Relaxed structures: P-3m1 MgCl2(0001) on R-3m GaGeTe(0001)

4 cells of MgCl2(0001) on 3 of GaGeTe(0001), with [2-1-10] along [10-10]; the film is strained by −2.9% and −2.9% in the plane and +3.2% along its normal. The learned potential PET-MAD placed the film on the substrate, for up to three pairs of terminations. DFT then relaxed up to 6 Å on each side of the interface, with the rest of the substrate held and the rest of the film rigid, and the same atoms of each slab alone.

The interface (32 Cl, 12 Ga, 12 Ge, 16 Mg and 12 Te atoms), relaxed in r2SCAN+rVV10:
84
Lattice="0 7.0215 0 -6.0808 -3.5107 0 0 0 57.6" pbc="T T F"
Te -4.046 0.002 6.747
Te -6.073 3.513 6.747
Te -2.019 3.513 6.747
Ga -6.074 1.173 8.004
Ga -2.021 1.173 8.004
Ga -4.047 4.684 8.004
Ge -6.08 1.17 10.427
Ge -2.026 1.17 10.427
Ge -4.053 4.681 10.427
Ge -2.027 -1.17 11.239
Ge -4.054 2.341 11.239
Ge 0 2.341 11.239
Ga -2.027 -1.17 13.663
Ga -4.054 2.341 13.663
Ga 0 2.341 13.663
Te -4.054 0 14.923
Te 0 0 14.923
Te -2.027 3.511 14.923
Te -2.027 -1.17 18.489
Te -4.054 2.341 18.489
Te 0 2.341 18.489
Ga -4.054 0 19.749
Ga 0 0 19.749
Ga -2.027 3.511 19.749
Ge -4.054 0 22.174
Ge 0 0 22.174
Ge -2.027 3.511 22.174
Ge -2.025 1.17 22.966
Ge -4.053 4.679 22.967
Ge 0.001 4.68 22.967
Ga -2.022 1.172 25.387
Ga -4.056 4.678 25.389
Ga -0.001 4.679 25.39
Te -6.076 -1.17 26.649
Te -2.031 -1.167 26.64
Te -4.051 2.333 26.641
Cl -4.185 -0.065 30.227
Cl -1.162 1.683 30.243
Cl -4.187 3.46 30.249
Cl -1.133 5.188 30.25
Mg -5.205 -1.816 31.643
Mg -2.161 -0.072 31.646
Mg -5.194 1.69 31.648
Mg -2.161 3.444 31.655
Cl -3.176 -1.819 33.056
Cl -0.133 -0.065 33.055
Cl -3.175 1.686 33.057
Cl -0.13 3.443 33.057
Cl -4.188 -0.068 36.169
Cl -1.148 1.687 36.169
Cl -4.188 3.442 36.169
Cl -1.148 5.198 36.169
Mg -5.202 -1.824 37.576
Mg -2.161 -0.069 37.576
Mg -5.202 1.687 37.576
Mg -2.161 3.442 37.576
Cl -3.175 -1.825 38.981
Cl -0.135 -0.07 38.981
Cl -3.175 1.686 38.981
Cl -0.135 3.441 38.981
Cl -4.188 -0.068 42.203
Cl -1.148 1.687 42.203
Cl -4.188 3.442 42.203
Cl -1.148 5.198 42.203
Mg -5.202 -1.824 43.61
Mg -2.161 -0.069 43.61
Mg -5.202 1.687 43.61
Mg -2.161 3.442 43.61
Cl -3.175 -1.825 45.016
Cl -0.135 -0.07 45.016
Cl -3.175 1.686 45.016
Cl -0.135 3.441 45.016
Cl -4.195 -0.071 48.083
Cl -1.154 1.684 48.083
Cl -4.195 3.439 48.083
Cl -1.154 5.195 48.083
Mg -5.208 -1.825 49.489
Mg -2.168 -0.069 49.489
Mg -5.208 1.686 49.489
Mg -2.168 3.441 49.489
Cl -3.18 -1.828 50.902
Cl -0.14 -0.073 50.902
Cl -3.18 1.683 50.902
Cl -0.14 3.438 50.902

The strained slab of P-3m1 MgCl2(0001) alone (32 Cl and 16 Mg atoms), relaxed in r2SCAN+rVV10:
48
Lattice="0 7.0215 0 -6.0808 -3.5107 0 0 0 34.56" pbc="T T F"
Cl -4.181 -0.071 6.957
Cl -1.141 1.686 6.954
Cl -4.183 3.441 6.957
Cl -1.141 5.196 6.955
Mg -5.196 -1.824 8.372
Mg -2.155 -0.068 8.371
Mg -5.196 1.687 8.371
Mg -2.156 3.443 8.37
Cl -3.168 -1.825 9.777
Cl -0.126 -0.071 9.775
Cl -3.168 1.685 9.775
Cl -0.129 3.441 9.773
Cl -4.186 -0.071 12.872
Cl -1.146 1.684 12.872
Cl -4.186 3.439 12.872
Cl -1.146 5.195 12.872
Mg -5.2 -1.827 14.279
Mg -2.159 -0.072 14.279
Mg -5.2 1.684 14.279
Mg -2.159 3.439 14.279
Cl -3.173 -1.828 15.685
Cl -0.133 -0.072 15.685
Cl -3.173 1.683 15.685
Cl -0.133 3.438 15.685
Cl -4.186 -0.071 18.906
Cl -1.146 1.684 18.906
Cl -4.186 3.439 18.906
Cl -1.146 5.195 18.906
Mg -5.2 -1.827 20.313
Mg -2.159 -0.072 20.313
Mg -5.2 1.684 20.313
Mg -2.159 3.439 20.313
Cl -3.173 -1.828 21.719
Cl -0.133 -0.072 21.719
Cl -3.173 1.683 21.719
Cl -0.133 3.438 21.719
Cl -4.192 -0.074 24.787
Cl -1.152 1.681 24.787
Cl -4.192 3.436 24.787
Cl -1.152 5.192 24.787
Mg -5.206 -1.828 26.192
Mg -2.166 -0.072 26.192
Mg -5.206 1.683 26.192
Mg -2.166 3.438 26.192
Cl -3.178 -1.831 27.606
Cl -0.138 -0.076 27.606
Cl -3.178 1.68 27.606
Cl -0.138 3.435 27.606
